Relaxed crystal structures

Nd2N (R-3m), relaxed in optB86b-vdW:
{"group": "R-3m", "cell": {"a": 3.623, "c": 18.822}, "sites": [["Nd", "6c", 0, 0, 0.2599], ["N", "3a", 0, 0, 0]]}

Sm (R-3m), relaxed in optB86b-vdW:
{"group": "R-3m", "cell": {"a": 3.599, "c": 25.975}, "sites": [["Sm", "6c", 0, 0, 0.2226], ["Sm", "3a", 0, 0, 0]]}

PaTi2 (R-3m), relaxed in optB86b-vdW:
{"group": "R-3m", "cell": {"a": 3.091, "c": 21.613}, "sites": [["Ti", "6c", 0, 0, 0.2168], ["Pa", "3a", 0, 0, 0]]}

Pa (R-3m), relaxed in optB86b-vdW:
{"group": "R-3m", "cell": {"a": 3.201, "c": 24.98}, "sites": [["Pa", "6c", 0, 0, 0.2225], ["Pa", "3a", 0, 0, 0]]}

Pa2Re (R-3m), relaxed in optB86b-vdW:
{"group": "R-3m", "cell": {"a": 3.14, "c": 22.1}, "sites": [["Pa", "6c", 0, 0, 0.23], ["Re", "3a", 0, 0, 0]]}

Pa2Cu (R-3m), relaxed in optB86b-vdW:
{"group": "R-3m", "cell": {"a": 3.15, "c": 22.418}, "sites": [["Pa", "6c", 0, 0, 0.2305], ["Cu", "3a", 0, 0, 0]]}

Ir2Be (R-3m), relaxed in optB86b-vdW:
{"group": "R-3m", "cell": {"a": 2.689, "c": 18.053}, "sites": [["Ir", "6c", 0, 0, 0.2304], ["Be", "3a", 0, 0, 0]]}

PaAl2 (R-3m), relaxed in PBE:
{"group": "R-3m", "cell": {"a": 3.075, "c": 22.159}, "sites": [["Al", "6c", 0, 0, 0.2156], ["Pa", "3a", 0, 0, 0]]}

PaAg2 (R-3m), relaxed in optB86b-vdW:
{"group": "R-3m", "cell": {"a": 3.037, "c": 22.974}, "sites": [["Ag", "6c", 0, 0, 0.2166], ["Pa", "3a", 0, 0, 0]]}

Pa2Ag (R-3m), relaxed in optB86b-vdW:
{"group": "R-3m", "cell": {"a": 3.118, "c": 24.613}, "sites": [["Pa", "6c", 0, 0, 0.2251], ["Ag", "3a", 0, 0, 0]]}

Pa2Au (R-3m), relaxed in PBE:
{"group": "R-3m", "cell": {"a": 3.218, "c": 23.723}, "sites": [["Pa", "6c", 0, 0, 0.2273], ["Au", "3a", 0, 0, 0]]}

Pa2Al (R-3m), relaxed in optB86b-vdW:
{"group": "R-3m", "cell": {"a": 3.13, "c": 24.007}, "sites": [["Pa", "6c", 0, 0, 0.2267], ["Al", "3a", 0, 0, 0]]}

Pa (R-3m), relaxed in optB86b-vdW:
{"group": "R-3m", "cell": {"a": 3.143, "c": 26.121}, "sites": [["Pa", "6c", 0, 0, 0.4432], ["Pa", "3a", 0, 0, 0]]}

PaAg2 (R-3m), relaxed in r2SCAN+rVV10:
{"group": "R-3m", "cell": {"a": 3.016, "c": 23.1}, "sites": [["Ag", "6c", 0, 0, 0.2161], ["Pa", "3a", 0, 0, 0]]}

Pa2Ti (R-3m), relaxed in optB86b-vdW:
{"group": "R-3m", "cell": {"a": 3.096, "c": 23.836}, "sites": [["Pa", "6c", 0, 0, 0.2261], ["Ti", "3a", 0, 0, 0]]}

Pa2Ti (P-3m1), relaxed in optB86b-vdW:
{"group": "P-3m1", "cell": {"a": 3.17, "c": 7.677}, "sites": [["Pa", "2d", "1/3", "2/3", 0.3221], ["Ti", "1a", 0, 0, 0]]}

Pa2Ti (R-3m), relaxed in PBE:
{"group": "R-3m", "cell": {"a": 3.107, "c": 24.094}, "sites": [["Pa", "6c", 0, 0, 0.2261], ["Ti", "3a", 0, 0, 0]]}
